Relaxed surfaces of RbVN2 (I-42d)

Miller indices refer to the conventional cell with roughly a = 5.7 Å, c = 8.2 Å. A slab's termination, or an adsorbate's site, needn't be the most stable one. Unless it was free, the lattice is the bulk crystal's, which may come from another functional.

A (101) slab (24 N, 12 Rb and 12 V atoms), relaxed in r2SCAN+rVV10 with the first 18 atoms held:
48
Lattice="5.7506 0 0 -0.02 9.9488 0 0 0 29.9778" pbc="T T F"
N 2.722 4.691 12.643
N 5.587 9.665 12.643
Rb 0.01 3.307 13.229
Rb 2.875 8.281 13.229
V 2.885 4.963 14.402
V 0 9.937 14.402
N 1.616 0.725 14.73
N 4.481 5.7 14.73
N 4.491 1.092 14.989
N 1.606 6.066 14.989
N 2.732 3.395 15.248
N 5.597 8.369 15.248
V 2.895 1.645 15.575
V 0.01 6.619 15.575
Rb 0.02 3.301 16.749
Rb 2.885 8.275 16.749
N 2.742 1.367 17.335
N 5.607 6.341 17.335
N 2.784 8.049 8.05
Rb 5.707 7.016 8.21
Rb 2.783 0.989 8.528
V 2.793 7.933 9.682
V 0.013 3.063 9.859
N 5.309 1.411 10.085
N 2.434 6.177 10.206
N 1.669 3.358 10.266
N 4.428 8.547 10.302
N 1.473 9.056 10.356
N 4.612 4.225 10.452
V 5.655 9.654 10.825
V 2.858 4.658 10.868
Rb 0.042 6.508 12.039
Rb 2.898 1.426 12.093
Rb 2.823 5.1 17.838
Rb 5.728 9.931 17.961
V 2.794 1.696 19.082
V 5.606 6.65 19.131
N 4.497 2.268 19.509
N 1.558 3.031 19.46
N 4.327 7.788 19.484
N 1.375 7.36 19.593
N 2.405 0.267 19.946
V 5.73 3.342 20.09
N 5.315 5.024 20.057
V 2.76 8.403 20.266
Rb 2.675 5.339 21.386
Rb 5.683 9.119 21.809
N 2.834 8.154 21.881

A (112) slab (16 N, 8 Rb and 8 V atoms), relaxed in r2SCAN+rVV10 with the first 14 atoms held:
32
Lattice="5.7506 0 0 0 8.1184 0 0 0 27.4012" pbc="T T F"
N 1.616 4.85 11.945
N 4.491 5.298 11.945
Rb 0.02 0 12.104
Rb 2.895 2.03 12.104
V 0.02 4.059 12.104
V 2.895 6.089 12.104
N 5.617 3.269 13.701
N 2.742 6.879 13.701
N 4.501 0.79 14.82
N 1.626 1.239 14.82
V 2.905 0 14.979
V 0.03 2.03 14.979
Rb 2.905 4.059 14.979
Rb 0.03 6.089 14.979
Rb 0.031 6.98 7.449
N 2.844 6.843 8.042
N 1.589 1.268 8.96
N 4.578 0.742 9.1
V 0.032 1.92 9.25
V 2.894 8.028 9.193
Rb 2.921 4.304 9.397
N 5.601 2.882 10.725
N 2.72 7.326 10.846
N 5.608 2.927 16.487
N 2.8 7.296 16.614
Rb 5.728 0.285 17.724
N 1.699 4.866 17.831
V 0.058 3.955 17.945
V 2.932 6.032 17.855
N 4.467 5.301 18.036
N 0.069 2.951 19.253
Rb 2.952 2.953 19.605

A (100) slab (16 N, 8 Rb and 8 V atoms), relaxed in r2SCAN+rVV10 with the first 14 atoms held:
32
Lattice="5.7406 0 0 0 8.1467 0 0 0 27.3812" pbc="T T F"
N 1.435 1.018 11.938
V 2.87 0 12.255
V 0 2.037 12.255
Rb 2.87 4.073 12.255
Rb 0 6.11 12.255
N 4.305 1.018 12.573
N 0.317 3.055 13.691
N 2.553 7.128 13.691
N 4.305 5.092 14.808
Rb 0 0 15.126
Rb 2.87 2.037 15.126
V 0 4.073 15.126
V 2.87 6.11 15.126
N 1.435 5.092 15.443
Rb 5.62 7.198 7.654
N 2.699 7.355 8.14
N 4.167 4.956 8.945
V 2.815 6.221 9.331
V 5.621 4.175 9.402
Rb 2.872 1.756 9.511
N 1.189 5.26 9.498
N 5.45 3.077 10.777
N 3.176 7.06 10.891
N 5.435 2.986 16.49
N 3.161 7.15 16.604
N 1.681 1.186 17.884
Rb 5.739 5.83 17.87
V 2.989 0.102 17.98
V 0.055 2.148 18.051
N 4.444 0.883 18.436
N 0.171 3.281 19.242
Rb 2.991 3.124 19.727

A (101) slab (24 N, 12 Rb and 12 V atoms), relaxed in r2SCAN+rVV10 with the first 18 atoms held:
48
Lattice="5.7406 0 0 0 9.9661 0 0 0 29.9778" pbc="T T F"
N 0.317 0.017 12.643
N 3.188 5 12.643
Rb 0 3.341 13.229
Rb 2.87 8.324 13.229
V 0 0.023 14.402
V 2.87 5.006 14.402
N 4.305 1.038 14.73
N 1.435 6.021 14.73
N 2.553 3.347 14.989
N 5.423 8.33 14.989
N 1.435 0.673 15.248
N 4.305 5.656 15.248
V 2.87 1.688 15.575
V 0 6.671 15.575
Rb 0 3.353 16.749
Rb 2.87 8.336 16.749
N 3.188 1.694 17.335
N 0.317 6.677 17.335
N 3.095 8.27 8.08
Rb 0.082 7.209 8.32
Rb 2.969 1.218 8.53
V 2.907 8.192 9.702
V 0.201 3.323 9.862
N 1.46 9.27 10.128
N 5.424 1.703 10.159
N 4.769 4.548 10.255
N 2.546 6.442 10.259
N 1.823 3.614 10.401
N 4.407 8.897 10.537
V 0.032 9.936 10.849
V 3.06 4.928 10.866
Rb 0.104 6.695 12.046
Rb 2.922 1.537 12.104
Rb 2.922 5.157 17.874
Rb 0.104 9.965 17.932
V 3.06 1.766 19.112
V 0.032 6.724 19.129
N 4.407 7.764 19.441
N 1.823 3.08 19.577
N 2.546 0.252 19.719
N 4.769 2.146 19.723
N 5.424 4.991 19.819
N 1.46 7.391 19.85
V 0.201 3.371 20.115
V 2.907 8.469 20.276
Rb 2.969 5.477 21.447
Rb 0.082 9.451 21.658
N 3.095 8.39 21.897

A (101) slab (12 N, 6 Rb and 6 V atoms), relaxed in r2SCAN+rVV10 with the first 8 atoms held:
24
Lattice="5.7406 0 0 -2.8703 4.9831 0 0 0 28.8047" pbc="T T F"
Rb 2.87 1.676 12.643
N 0.317 0.017 13.229
Rb 0 3.341 13.816
V 0 0.023 14.989
N 4.305 1.038 15.316
N 2.553 3.347 15.575
N 1.435 0.673 15.835
V 2.87 1.688 16.162
Rb 5.637 0.145 8.103
N 0.237 3.269 8.48
Rb 2.798 1.779 9.336
V -0.026 3.365 10.134
N -1.485 4.411 10.522
N -0.322 1.695 10.844
N 1.453 4.047 11.002
V -0.016 0.049 11.395
Rb 0.028 3.324 17.294
N 3.184 1.721 17.99
Rb -2.77 4.977 18.801
V 3.019 1.644 19.687
N -0.112 4.895 20.145
N 1.586 2.646 20.157
N -1.196 2.296 20.403
V 0.134 3.316 20.786

A (213) slab (24 N, 12 Rb and 12 V atoms), relaxed in r2SCAN+rVV10 with the first 19 atoms held:
48
Lattice="5.7506 0 0 2.8653 12.5125 0 0 0 26.6539" pbc="T T F"
Rb 5.751 7.901 11.242
N 5.597 2.814 11.681
Rb 2.875 9.876 11.708
N 4.481 0.145 12.201
V 5.751 11.852 12.174
N 1.606 0.582 12.305
N 2.722 6.328 12.511
V 5.761 1.315 12.641
Rb 2.885 3.29 13.107
N 5.597 10.716 13.547
Rb 5.761 5.265 13.574
V 2.885 7.24 14.04
N 4.481 8.046 14.067
N 7.357 8.483 14.17
N 5.607 1.717 14.376
V 5.761 9.216 14.506
Rb 2.885 11.191 14.973
Rb 2.895 0.654 15.439
N 2.732 6.104 15.412
Rb 5.814 6.23 8.063
N 5.679 11.968 8.111
Rb 5.764 0.199 8.156
N 4.658 9.183 8.441
V 2.997 8.75 8.513
N 5.621 3.122 8.808
N 7.67 10.044 8.773
V 5.863 10.581 8.948
N 2.658 7.406 9.614
Rb 2.89 1.997 9.684
V 5.743 3.917 10.255
N 1.604 4.809 10.305
N 4.389 5.168 10.397
V 2.857 5.94 10.717
N 5.572 10.894 10.721
V 5.699 2.536 15.967
N 1.426 3.432 16.185
N 4.363 3.62 16.157
N 5.575 9.687 16.343
V 2.833 4.632 16.453
N 5.54 1.148 17.306
Rb 2.915 8.233 17.259
Rb 5.735 5.78 17.601
V 5.88 10.565 17.769
N 7.587 10.969 17.941
N 2.843 5.159 18.029
N 4.708 11.869 18.101
V 2.999 12.291 18.223
Rb 2.906 2.253 18.62

A (213) slab (24 N, 12 Rb and 12 V atoms), relaxed in r2SCAN+rVV10 with the first 19 atoms held:
48
Lattice="5.7506 0 0 2.8653 12.5125 0 0 0 26.6539" pbc="T T F"
Rb 5.751 7.901 11.242
N 5.597 2.814 11.681
Rb 2.875 9.876 11.708
N 4.481 0.145 12.201
V 5.751 11.852 12.174
N 1.606 0.582 12.305
N 2.722 6.328 12.511
V 5.761 1.315 12.641
Rb 2.885 3.29 13.107
N 5.597 10.716 13.547
Rb 5.761 5.265 13.574
V 2.885 7.24 14.04
N 4.481 8.046 14.067
N 7.357 8.483 14.17
N 5.607 1.717 14.376
V 5.761 9.216 14.506
Rb 2.885 11.191 14.973
Rb 2.895 0.654 15.439
N 2.732 6.104 15.412
Rb 5.841 6.228 8.065
N 5.695 11.949 8.103
Rb 5.781 0.196 8.178
V 3.005 8.734 8.519
N 4.669 9.161 8.457
N 5.618 3.137 8.822
N 7.685 10.033 8.79
V 5.874 10.566 8.951
N 2.651 7.378 9.601
Rb 2.919 1.977 9.7
V 5.774 3.927 10.271
N 1.672 4.75 10.322
N 4.464 5.228 10.436
V 2.887 5.927 10.721
N 5.572 10.897 10.716
V 5.703 2.541 15.968
N 4.372 3.633 16.146
N 1.433 3.433 16.18
N 5.578 9.673 16.342
V 2.838 4.632 16.451
N 5.537 1.169 17.316
Rb 2.911 8.246 17.252
Rb 5.741 5.813 17.55
V 5.874 10.559 17.768
N 7.575 10.989 17.924
N 2.849 5.164 18.024
N 4.699 11.868 18.074
V 2.994 12.304 18.224
Rb 2.901 2.255 18.622

A (213) slab (48 N, 24 Rb and 24 V atoms), relaxed in r2SCAN+rVV10 with the first 36 atoms held:
96
Lattice="5.7506 0 0 -0.02 25.025 0 0 0 27.1203" pbc="T T F"
N 5.597 2.814 11.681
Rb 2.875 9.876 11.708
N 2.712 15.327 11.681
Rb -0.01 22.389 11.708
N 4.481 0.145 12.201
V 0 11.852 12.174
N 1.596 12.658 12.201
V 2.865 24.364 12.174
N 1.606 0.582 12.305
N 4.471 13.094 12.305
N 2.722 6.328 12.511
N 5.587 18.841 12.511
V 0.01 1.315 12.641
V 2.875 13.827 12.641
Rb 2.885 3.29 13.107
Rb 0 15.802 13.107
N 5.597 10.716 13.547
N 2.712 23.228 13.547
Rb 0.01 5.265 13.574
Rb 2.875 17.778 13.574
V 2.885 7.24 14.04
V 0 19.753 14.04
N 4.481 8.046 14.067
N 1.596 20.559 14.067
N 1.606 8.483 14.17
N 4.471 20.995 14.17
N 5.607 1.717 14.376
N 2.722 14.229 14.376
V 0.01 9.216 14.506
V 2.875 21.728 14.506
Rb 2.885 11.191 14.973
Rb 0 23.704 14.973
Rb 2.895 0.654 15.439
N 2.732 6.104 15.412
Rb 0.01 13.166 15.439
N 5.597 18.617 15.412
Rb 2.831 19.012 8.209
N 2.782 24.614 8.239
N 1.725 21.819 8.376
V 2.927 8.654 8.513
N 4.583 9.242 8.453
Rb 5.662 15.691 8.495
V 0.087 21.328 8.484
Rb 2.79 2.709 8.553
N 1.738 9.97 8.666
N 5.645 3.074 8.835
N 2.77 15.571 8.8
N 4.741 22.577 8.814
V 0.056 10.42 8.94
V 2.948 23.171 8.967
Rb 0.066 0.244 9.263
Rb 2.922 12.817 9.542
N 5.59 19.947 9.586
N 2.751 7.603 9.784
V 5.642 3.929 10.247
V 2.774 16.418 10.244
N 1.395 4.996 10.332
N 4.271 17.496 10.294
N 1.332 17.563 10.313
N 4.163 5.024 10.351
N 5.541 10.95 10.525
V 5.647 18.48 10.708
N 2.642 23.37 10.75
V 2.766 5.941 10.757
Rb 5.658 7.687 11.032
Rb 2.845 20.444 11.288
V 0.004 2.592 15.946
V 2.806 15.039 16.017
N 1.547 3.387 16.135
N 4.492 3.769 16.168
N 5.578 9.73 16.167
N 4.261 16.002 16.18
N 1.445 16.108 16.204
N 2.67 22.215 16.337
V 2.885 4.644 16.487
V 5.683 17.153 16.482
Rb 0.022 6.864 16.628
Rb 5.727 20.718 17.255
N 5.564 1.356 17.426
N 2.741 13.759 17.372
V 0.136 10.319 17.843
V 2.947 23.095 17.758
N 4.613 23.64 17.839
N 1.895 11.001 17.878
N 1.754 24.386 18.013
N 2.832 5.047 18.112
N 5.68 17.687 18.059
Rb 2.817 17.864 18.133
N 4.645 11.713 18.249
V 3.011 12.235 18.248
V 0.076 24.896 18.198
Rb 2.956 8.287 18.344
Rb 2.88 2.043 18.548
Rb 5.72 14.615 18.52
Rb 5.743 4.392 18.81
N 0.051 8.981 18.788

A (213) slab (48 N, 24 Rb and 24 V atoms), relaxed in r2SCAN+rVV10 with the first 36 atoms held:
96
Lattice="5.7506 0 0 -0.02 25.025 0 0 0 27.1203" pbc="T T F"
N 5.597 2.814 11.681
Rb 2.875 9.876 11.708
N 2.712 15.327 11.681
Rb -0.01 22.389 11.708
N 4.481 0.145 12.201
V 0 11.852 12.174
N 1.596 12.658 12.201
V 2.865 24.364 12.174
N 1.606 0.582 12.305
N 4.471 13.094 12.305
N 2.722 6.328 12.511
N 5.587 18.841 12.511
V 0.01 1.315 12.641
V 2.875 13.827 12.641
Rb 2.885 3.29 13.107
Rb 0 15.802 13.107
N 5.597 10.716 13.547
N 2.712 23.228 13.547
Rb 0.01 5.265 13.574
Rb 2.875 17.778 13.574
V 2.885 7.24 14.04
V 0 19.753 14.04
N 4.481 8.046 14.067
N 1.596 20.559 14.067
N 1.606 8.483 14.17
N 4.471 20.995 14.17
N 5.607 1.717 14.376
N 2.722 14.229 14.376
V 0.01 9.216 14.506
V 2.875 21.728 14.506
Rb 2.885 11.191 14.973
Rb 0 23.704 14.973
Rb 2.895 0.654 15.439
N 2.732 6.104 15.412
Rb 0.01 13.166 15.439
N 5.597 18.617 15.412
Rb 2.842 18.995 8.2
N 2.786 24.606 8.236
N 1.737 21.803 8.385
V 2.927 8.656 8.512
N 4.584 9.233 8.453
Rb 5.668 15.649 8.544
V 0.093 21.328 8.486
Rb 2.79 2.697 8.55
N 1.753 9.985 8.661
N 5.645 3.067 8.842
N 2.774 15.578 8.803
N 4.756 22.585 8.822
V 0.064 10.409 8.945
V 2.958 23.163 8.968
Rb 0.077 0.238 9.278
Rb 2.925 12.813 9.535
N 5.58 19.947 9.581
N 2.746 7.603 9.784
V 2.779 16.424 10.248
V 5.637 3.929 10.253
N 1.384 5.004 10.337
N 4.284 17.487 10.303
N 1.348 17.578 10.318
N 4.156 5.021 10.353
N 5.543 10.951 10.527
V 5.651 18.481 10.707
N 2.642 23.371 10.745
V 2.761 5.944 10.758
Rb 5.651 7.688 11.032
Rb 2.844 20.435 11.282
V 0.004 2.593 15.945
V 2.808 15.035 16.018
N 1.546 3.391 16.134
N 4.493 3.771 16.166
N 5.58 9.728 16.165
N 4.268 15.991 16.175
N 1.454 16.113 16.191
N 2.675 22.181 16.341
V 2.886 4.644 16.488
V 5.687 17.143 16.47
Rb 0.023 6.864 16.632
Rb 5.724 20.756 17.242
N 5.567 1.354 17.415
N 2.734 13.741 17.358
V 0.145 10.322 17.842
Rb 2.824 18.157 17.795
V 2.943 23.086 17.755
N 4.604 23.649 17.831
N 1.914 10.979 17.879
N 5.683 17.692 18.041
N 1.74 24.372 17.998
N 2.833 5.046 18.113
N 4.661 11.723 18.243
V 3.019 12.227 18.241
V 0.07 24.898 18.205
Rb 2.957 8.28 18.371
Rb 2.877 2.035 18.539
Rb 5.72 14.654 18.544
Rb 5.743 4.384 18.812
N 0.048 8.984 18.787

A (301) slab (48 N, 24 Rb and 24 V atoms), relaxed in r2SCAN+rVV10 with the first 34 atoms held:
96
Lattice="11.4812 0 0 -2.8703 12.5527 0 0 0 27.077" pbc="T T F"
N -0.317 10.577 11.676
N 5.423 10.577 11.676
Rb 0 5.292 11.909
Rb 5.741 5.292 11.909
N 1.435 8.338 12.298
N 7.176 8.338 12.298
V 2.87 7.275 12.374
V 8.611 7.275 12.374
N 0.317 1.99 12.607
N 6.058 1.99 12.607
V 0 9.257 12.84
V 5.741 9.257 12.84
N -1.435 8.193 12.916
N 4.305 8.193 12.916
Rb 2.87 11.24 13.306
Rb 8.611 11.24 13.306
N 2.553 5.955 13.539
N 8.294 5.955 13.539
Rb 2.87 0.67 13.771
Rb 8.611 0.67 13.771
V 0 2.653 14.237
V 5.741 2.653 14.237
N 4.305 3.717 14.161
N 10.046 3.717 14.161
N 0.317 9.92 14.47
N 6.058 9.92 14.47
V 2.87 4.636 14.703
V 8.611 4.636 14.703
N 1.435 3.572 14.779
N 7.176 3.572 14.779
Rb 0 6.618 15.168
Rb 5.741 6.618 15.168
N 5.423 1.333 15.401
N 11.164 1.333 15.401
Rb 2.978 1.675 8.296
Rb 8.637 1.711 8.308
N 8.568 7.505 8.305
N 3.805 4.645 8.541
N 9.637 4.694 8.473
V 5.561 4.225 8.668
V -0.218 4.272 8.7
Rb 8.679 10.722 8.88
N 6.623 5.494 9.024
N 0.985 5.579 9.035
N 0.179 11.218 8.967
N 5.885 11.244 8.95
V 8.462 6.091 9.094
V 2.718 5.884 9.165
Rb 5.971 8.346 9.539
Rb -0.362 8.276 9.607
N -0.036 2.895 9.712
N 5.717 2.862 9.7
Rb 2.881 10.452 9.712
N 7.112 0.437 10.433
N 1.367 0.457 10.382
V -0.027 11.895 10.465
V 5.739 11.892 10.466
N 3.177 6.468 10.693
N 8.886 6.442 10.827
N 4.308 0.433 10.878
N 10.054 0.447 10.85
V 0.029 1.41 10.914
V 5.774 1.396 10.924
Rb 8.612 3.363 11.437
Rb 2.891 3.249 11.513
Rb 8.639 8.661 15.56
Rb 2.865 8.55 15.651
V 0.043 10.502 16.164
V 5.763 10.513 16.152
N -1.425 11.454 16.228
N 4.314 11.494 16.195
N 3.14 5.468 16.252
N 8.919 5.442 16.383
V -0.001 0.012 16.608
V 5.717 0.021 16.615
N 7.11 11.471 16.635
N 1.379 11.447 16.706
Rb 8.628 1.471 17.342
N -0.038 9.012 17.347
N 5.711 9.049 17.39
Rb 0.241 3.556 17.538
Rb 5.373 3.633 17.47
V 8.455 6.023 17.912
V 2.72 5.821 17.986
N 6.723 6.338 18.032
N 0.141 0.66 18.125
N 5.928 0.698 18.112
N 0.878 6.405 18.068
Rb 2.937 1.166 18.224
V 5.521 7.645 18.37
V -0.186 7.678 18.41
N 9.54 7.255 18.549
N 3.893 7.227 18.592
N 2.838 4.409 18.777
Rb 3.058 10.247 18.793
Rb 8.564 10.202 18.77

A (001) slab (12 N, 6 Rb and 6 V atoms), relaxed in r2SCAN+rVV10 with the first 10 atoms held:
24
Lattice="5.7406 0 0 0 5.7406 0 0 0 28.1201" pbc="T T F"
N 0.317 1.435 12.023
N 5.423 4.305 12.023
Rb 2.87 0 13.042
V 0 2.87 13.042
N 4.305 2.553 14.06
N 1.435 3.188 14.06
Rb 0 0 15.078
V 2.87 2.87 15.078
N 2.553 1.435 16.097
N 3.188 4.305 16.097
N 2.624 1.885 8.486
V 2.811 0.349 8.986
Rb 5.639 2.792 8.958
N 4.305 0.222 9.947
N 1.413 5.465 9.932
V 0.004 0.012 10.989
Rb 2.833 3.039 11.138
Rb 0.038 3.039 16.982
V 2.866 0.012 17.131
N 4.305 0.222 18.173
N 1.457 5.465 18.188
V 0.059 0.349 19.134
Rb 2.972 2.792 19.163
N 0.246 1.885 19.634

A (301) slab (48 N, 24 Rb and 24 V atoms), relaxed in r2SCAN+rVV10 with the first 34 atoms held:
96
Lattice="5.7406 0 0 0 25.1053 0 0 0 27.077" pbc="T T F"
N 5.423 10.577 11.676
N 2.553 23.129 11.676
Rb 0 5.292 11.909
Rb 2.87 17.845 11.909
N 1.435 8.338 12.298
N 4.305 20.891 12.298
V 2.87 7.275 12.374
V 0 19.827 12.374
N 0.317 1.99 12.607
N 3.188 14.542 12.607
V 0 9.257 12.84
V 2.87 21.81 12.84
N 4.305 8.193 12.916
N 1.435 20.746 12.916
Rb 2.87 11.24 13.306
Rb 0 23.793 13.306
N 2.553 5.955 13.539
N 5.423 18.508 13.539
Rb 2.87 0.67 13.771
Rb 0 13.223 13.771
V 0 2.653 14.237
N 4.305 3.717 14.161
V 2.87 15.205 14.237
N 1.435 16.269 14.161
N 0.317 9.92 14.47
N 3.188 22.473 14.47
V 2.87 4.636 14.703
V 0 17.188 14.703
N 1.435 3.572 14.779
N 4.305 16.124 14.779
Rb 0 6.618 15.168
Rb 2.87 19.171 15.168
N 5.423 1.333 15.401
N 2.553 13.886 15.401
Rb 0.133 14.094 8.156
N 2.805 7.521 8.299
Rb 2.929 1.891 8.397
N 0.918 17.215 8.38
N 3.991 4.811 8.492
V 5.599 4.245 8.664
V 2.604 16.801 8.726
Rb 0.065 23.671 8.75
N 3 23.722 8.933
Rb 5.665 8.187 9.011
N 0.189 11.259 8.968
N 3.815 18.086 9.011
N 1.001 5.423 9.12
V 2.764 6.121 9.126
V 5.552 18.369 9.159
N 5.688 2.778 9.66
Rb 2.752 20.89 9.694
Rb 2.859 10.141 9.751
N 2.712 15.501 9.791
N 1.447 0.472 10.422
N 4.275 13.054 10.398
V 2.884 24.42 10.443
V 5.732 11.896 10.474
N 0.288 18.988 10.679
N 4.382 0.359 10.795
V 0.061 1.398 10.899
N 3.212 6.484 10.855
N 1.477 12.951 10.902
V 2.903 13.956 10.938
Rb 2.875 3.416 11.455
Rb 0.023 15.784 11.519
Rb 2.893 8.678 15.558
Rb 0.004 21.047 15.622
V 0.033 10.507 16.139
N 4.347 11.512 16.175
N 0.342 17.979 16.222
V 2.931 23.064 16.178
N 1.511 24.104 16.282
N 3.159 5.475 16.398
V 0.014 0.043 16.634
V 2.861 12.566 16.603
N 1.404 11.408 16.679
N 4.317 23.991 16.655
N 5.582 8.962 17.286
Rb 5.729 14.321 17.326
Rb 5.622 3.573 17.383
N 2.817 21.685 17.417
V 2.682 6.094 17.918
V 5.635 18.342 17.951
N 3.871 19.04 17.957
N 0.129 0.741 18.144
N 0.944 6.377 18.066
N 3.059 13.204 18.109
Rb 2.795 16.276 18.066
Rb 2.936 0.791 18.327
V 5.475 7.662 18.351
V 2.729 20.218 18.413
N 1.12 19.651 18.585
N 3.788 7.248 18.697
Rb 0.059 22.572 18.68
N 5.675 16.942 18.778
Rb 3.004 10.369 18.921

A (301) slab (48 N, 24 Rb and 24 V atoms), relaxed in r2SCAN+rVV10 with the first 34 atoms held:
96
Lattice="5.7406 0 0 0 25.1053 0 0 0 27.077" pbc="T T F"
N 5.423 10.577 11.676
N 2.553 23.129 11.676
Rb 0 5.292 11.909
Rb 2.87 17.845 11.909
N 1.435 8.338 12.298
N 4.305 20.891 12.298
V 2.87 7.275 12.374
V 0 19.827 12.374
N 0.317 1.99 12.607
N 3.188 14.542 12.607
V 0 9.257 12.84
V 2.87 21.81 12.84
N 4.305 8.193 12.916
N 1.435 20.746 12.916
Rb 2.87 11.24 13.306
Rb 0 23.793 13.306
N 2.553 5.955 13.539
N 5.423 18.508 13.539
Rb 2.87 0.67 13.771
Rb 0 13.223 13.771
V 0 2.653 14.237
N 4.305 3.717 14.161
V 2.87 15.205 14.237
N 1.435 16.269 14.161
N 0.317 9.92 14.47
N 3.188 22.473 14.47
V 2.87 4.636 14.703
V 0 17.188 14.703
N 1.435 3.572 14.779
N 4.305 16.124 14.779
Rb 0 6.618 15.168
Rb 2.87 19.171 15.168
N 5.423 1.333 15.401
N 2.553 13.886 15.401
Rb 0.12 14.1 8.153
N 2.804 7.516 8.302
Rb 2.95 1.854 8.37
N 0.912 17.209 8.371
N 3.984 4.801 8.495
V 5.597 4.241 8.665
V 2.598 16.801 8.729
Rb 0.085 23.539 8.913
N 3.019 23.725 8.944
Rb 5.664 8.185 9.045
N 0.196 11.256 8.973
N 3.813 18.087 9.01
N 0.991 5.425 9.122
V 2.76 6.114 9.126
V 5.55 18.361 9.16
N 5.684 2.777 9.662
Rb 2.862 10.155 9.735
Rb 2.767 20.873 9.694
N 2.706 15.498 9.79
N 1.473 0.488 10.428
N 4.277 13.059 10.398
V 5.733 11.899 10.476
V 2.901 24.427 10.453
N 0.29 19.002 10.675
N 4.408 0.34 10.806
V 0.075 1.398 10.898
N 3.209 6.483 10.852
N 1.475 12.95 10.913
V 2.902 13.955 10.936
Rb 2.884 3.407 11.438
Rb 0.023 15.775 11.52
Rb 2.893 8.687 15.557
Rb 0.014 21.055 15.639
V 0.032 10.508 16.141
N 4.346 11.513 16.164
N 0.339 17.98 16.225
V 2.946 23.065 16.179
N 1.537 24.123 16.271
N 3.16 5.461 16.402
V 0.031 0.036 16.624
V 2.862 12.564 16.601
N 4.344 23.974 16.649
N 1.407 11.404 16.679
N 5.576 8.965 17.287
Rb 5.732 14.308 17.342
Rb 5.637 3.59 17.383
N 2.813 21.686 17.415
V 2.68 6.102 17.917
Rb 2.793 16.277 18.032
V 5.63 18.349 17.951
N 3.862 19.038 17.955
N 0.148 0.737 18.133
N 0.943 6.376 18.067
N 3.066 13.207 18.104
Rb 2.956 0.924 18.164
V 5.468 7.661 18.348
V 2.726 20.222 18.412
N 1.114 19.661 18.582
N 3.782 7.254 18.706
Rb 0.08 22.609 18.707
N 5.675 16.947 18.775
Rb 2.99 10.362 18.924

A (301) slab (24 N, 12 Rb and 12 V atoms), relaxed in r2SCAN+rVV10 with the first 18 atoms held:
48
Lattice="5.7406 0 0 -2.8703 12.5527 0 0 0 26.8442" pbc="T T F"
Rb 2.87 3.309 11.443
N -0.317 10.577 11.676
Rb 0 5.292 11.909
N 1.435 8.338 12.298
V 2.87 7.275 12.374
N 0.317 1.99 12.607
V 0 9.257 12.84
N -1.435 8.193 12.916
Rb 2.87 11.24 13.306
N 2.553 5.955 13.539
Rb 2.87 0.67 13.771
V 0 2.653 14.237
N 4.305 3.717 14.161
N 0.317 9.92 14.47
V 2.87 4.636 14.703
N 1.435 3.572 14.779
Rb 0 6.618 15.168
N 5.423 1.333 15.401
Rb 2.973 1.635 8.243
N 2.775 7.485 8.28
N 3.982 4.81 8.481
V -0.164 4.214 8.662
Rb -0.095 8.161 8.711
N 0.181 11.209 8.949
N 0.985 5.396 9.104
V 2.742 6.094 9.129
N -0.105 2.779 9.69
Rb 2.843 10.071 9.791
N 1.381 0.43 10.408
V -0.014 11.872 10.448
N 4.332 0.372 10.871
V 0.028 1.386 10.906
N 3.192 6.479 10.853
Rb 2.894 8.679 15.504
V 0.046 10.496 16.14
N -1.358 11.543 16.198
N 3.19 5.442 16.406
V 0.008 0.008 16.6
N 1.443 11.373 16.674
N -0.187 8.964 17.287
Rb -0.079 3.609 17.395
Rb 2.936 1.207 17.718
V 2.7 6.11 17.916
N 0.166 0.695 18.104
N 0.961 6.358 18.07
V -0.291 7.611 18.307
N 3.796 7.207 18.788
Rb 2.95 10.198 18.835

A (301) slab (24 N, 12 Rb and 12 V atoms), relaxed in r2SCAN+rVV10 with the first 18 atoms held:
48
Lattice="5.7406 0 0 -2.8703 12.5527 0 0 0 26.8442" pbc="T T F"
Rb 2.87 3.309 11.443
N -0.317 10.577 11.676
Rb 0 5.292 11.909
N 1.435 8.338 12.298
V 2.87 7.275 12.374
N 0.317 1.99 12.607
V 0 9.257 12.84
N -1.435 8.193 12.916
Rb 2.87 11.24 13.306
N 2.553 5.955 13.539
Rb 2.87 0.67 13.771
V 0 2.653 14.237
N 4.305 3.717 14.161
N 0.317 9.92 14.47
V 2.87 4.636 14.703
N 1.435 3.572 14.779
Rb 0 6.618 15.168
N 5.423 1.333 15.401
Rb 2.967 1.652 8.25
N 2.782 7.498 8.314
N 3.987 4.809 8.487
V -0.158 4.213 8.654
Rb -0.091 8.163 9.02
N 0.173 11.22 8.96
N 0.988 5.39 9.117
V 2.746 6.091 9.137
N -0.107 2.775 9.679
Rb 2.861 10.189 9.66
N 1.378 0.433 10.419
V -0.018 11.883 10.462
N 4.319 0.391 10.888
V 0.022 1.391 10.906
N 3.2 6.466 10.858
Rb 2.899 8.686 15.509
V 0.05 10.499 16.143
N -1.35 11.548 16.196
N 3.185 5.438 16.408
V 0.012 0.009 16.601
N 1.449 11.373 16.675
N -0.178 8.971 17.293
Rb -0.073 3.613 17.396
Rb 2.939 1.227 17.678
V 2.696 6.112 17.916
N 0.172 0.702 18.101
N 0.956 6.356 18.072
V -0.29 7.618 18.311
N 3.789 7.224 18.776
Rb 2.946 10.207 18.844
